Relaxed surfaces of Ta2ZnZr3Hf2O16 (P1)

Miller indices refer to the conventional cell with roughly a = 10.0 Å, b = 5.2 Å, c = 5.0 Å, alpha = 90.1°, beta = 90.1°, gamma = 89.8°. A slab's termination, or an adsorbate's site, needn't be the most stable one. Unless it was free, the lattice is the bulk crystal's, which may come from another functional.

A (211) slab (16 Hf, 128 O, 16 Ta, 8 Zn and 24 Zr atoms), relaxed in r2SCAN with the first 78 atoms held:
192
Lattice="12.2681 0 0 0.1668 14.5503 0 0 0 26.845" pbc="T T F"
O 2.462 4.555 11.293
O 2.545 11.83 11.293
O 11.018 1.123 11.609
Ta 3.631 2.978 11.625
O 4.854 4.683 11.642
Hf 9.911 6.68 11.615
O 11.101 8.398 11.609
Ta 3.714 10.253 11.625
O 4.937 11.958 11.642
Hf 9.994 13.955 11.615
Zn 0.688 1.105 11.708
Zr 9.841 2.758 11.744
Zr 6.908 4.71 11.688
Zn 0.771 8.38 11.708
Zr 9.925 10.033 11.744
Zr 6.992 11.985 11.688
Zr 3.538 6.396 11.758
Zr 3.621 13.672 11.758
Hf 6.746 0.952 11.891
Ta 0.57 4.572 11.939
Hf 6.829 8.228 11.891
Ta 0.654 11.847 11.939
O 7.785 2.905 12.316
O 7.868 10.18 12.316
O 1.515 6.594 12.429
O 1.598 13.869 12.429
O 1.673 2.626 12.624
O 7.848 6.371 12.583
O 1.756 9.901 12.624
O 7.931 13.646 12.583
O 4.948 0.149 12.692
O 5.032 7.424 12.692
O 11.175 3.913 12.766
O 11.258 11.189 12.766
O 4.27 2.806 13.423
O 4.353 10.081 13.423
O 10.401 6.703 13.559
O 10.484 13.978 13.559
O 9.579 1.998 13.895
O 6.517 4.45 13.883
O 3.388 5.729 13.929
O 9.663 9.273 13.895
O 6.6 11.726 13.883
O 3.472 13.004 13.929
O 6.932 1.048 13.971
O 0.981 4.672 13.96
O 7.016 8.323 13.971
O 1.064 11.948 13.96
O 0.302 0.769 14.254
O 0.386 8.044 14.254
O 2.695 0.897 14.603
Zr 4.749 0.924 14.649
Hf 7.752 2.893 14.576
O 8.942 4.612 14.57
Ta 1.555 6.467 14.586
O 2.778 8.172 14.603
Zr 4.833 8.199 14.649
Hf 7.835 10.168 14.576
O 9.026 11.887 14.57
Ta 1.638 13.742 14.586
Zr 1.379 2.61 14.72
Zn 10.88 4.593 14.669
Zr 7.766 6.247 14.706
Zr 1.462 9.885 14.72
Zn 10.964 11.869 14.669
Zr 7.849 13.522 14.706
Ta 10.679 0.786 14.901
Hf 4.67 4.441 14.852
Ta 10.763 8.061 14.901
Hf 4.753 11.716 14.852
O 5.709 6.394 15.277
O 5.793 13.669 15.277
O 11.624 2.807 15.39
O 11.707 10.083 15.39
O 5.689 2.585 15.544
O 5.772 9.86 15.544
O 11.865 6.115 15.585
O 11.948 13.39 15.585
O 2.579 7.072 7.537
O 1.839 14.335 7.63
O 8.525 3.072 7.692
O 11.133 1.268 8.04
O 5.178 4.824 7.983
O 10.862 11.908 7.966
O 1.613 2.389 8.141
O 10.864 4.699 8.059
O 11.158 8.428 8.077
O 7.542 9.353 8.108
O 1.578 9.558 8.09
O 5.356 12.18 8.119
O 7.721 13.368 8.062
O 4.511 0.903 8.181
O 7.629 6.37 8.204
O 5.031 8.195 8.345
O 0.996 4.944 8.537
Hf 12.058 3.117 8.645
O 1.018 12.104 8.632
O 6.896 1.202 8.678
Zr 9.057 1.406 8.677
Zn 2.897 4.892 8.733
Ta 5.775 6.463 8.737
Hf 12.083 10.364 8.664
Zr 12.203 13.824 8.736
Ta 5.959 13.932 8.695
Ta 2.536 0.885 8.795
Ta 2.746 8.263 8.838
Zr 9.161 8.407 8.772
Zr 5.609 2.853 8.894
Hf 8.939 4.67 8.855
Zr 11.995 6.474 8.851
Zr 5.842 10.249 8.867
Zn 2.909 12.019 8.907
Hf 9.117 12.17 8.974
O 9.951 6.599 9.408
O 3.757 10.334 9.43
O 10.058 13.959 9.356
O 3.716 3.204 9.518
O 9.907 10.154 9.582
O 9.972 2.896 9.705
O 7.032 4.071 9.731
O 3.824 6.354 9.721
O 3.738 13.631 9.659
O 1.147 7.605 9.815
O 7.267 11.36 9.787
O 0.941 0.41 9.904
O 6.373 6.646 10.54
O 6.399 13.89 10.52
O 0.19 3.256 10.592
O 0.206 10.475 10.613
O 8.585 0.961 10.91
O 11.761 5.816 10.944
O 8.657 8.222 10.878
O 5.655 9.582 10.93
O 11.853 13.062 10.936
O 3.101 1.201 11.012
O 5.518 2.265 10.964
O 9.088 4.818 11.032
O 3.218 8.475 11.06
O 9.25 12.107 11.07
O 2.863 3.663 15.731
O 2.97 10.943 15.703
O 8.989 0.14 15.755
O 9.051 7.482 15.783
O 2.255 6.249 16.376
O 2.31 13.573 16.375
O 8.168 2.901 16.572
O 8.011 10.311 16.558
O 4.37 0.76 16.807
O 10.491 4.385 16.788
O 4.468 7.996 16.798
O 4.916 4.534 16.916
O 7.509 5.549 16.867
O 1.391 9.164 16.894
O 5.006 11.804 16.917
O 11.026 0.925 16.963
O 1.238 1.939 16.952
O 11.172 8.107 16.974
O 7.573 12.909 16.952
O 10.677 11.513 17.23
Ta 11.552 2.827 17.395
Hf 5.62 6.445 17.421
Hf 5.641 13.705 17.428
Zr 11.593 6.123 17.635
Zn 8.452 0.062 17.692
Zr 5.709 2.569 17.66
Zr 2.811 4.391 17.662
Zr 5.835 9.844 17.652
Ta 11.822 9.907 17.681
Zr 2.886 11.594 17.654
O 0.843 11.663 17.741
Zr 11.699 13.339 17.654
Hf 2.383 0.485 17.769
Hf 2.52 7.785 17.807
Zn 8.855 7.905 17.84
O 0.595 4.224 17.93
Ta 8.667 4.27 17.861
O 6.801 8.029 18.042
Ta 8.749 11.376 17.976
O 6.645 0.761 18.1
O 3.754 2.753 18.427
O 9.635 6.04 18.446
O 3.82 9.933 18.397
O 3.802 6.115 18.5
O 9.593 9.706 18.46
O 9.711 13.256 18.53
O 3.826 13.399 18.49
O 0.963 6.858 18.563
O 0.946 14.302 18.623
O 10.13 2.974 18.67
O 7.074 3.717 18.774
O 7.07 10.99 18.855
O 12.281 9.612 19.332
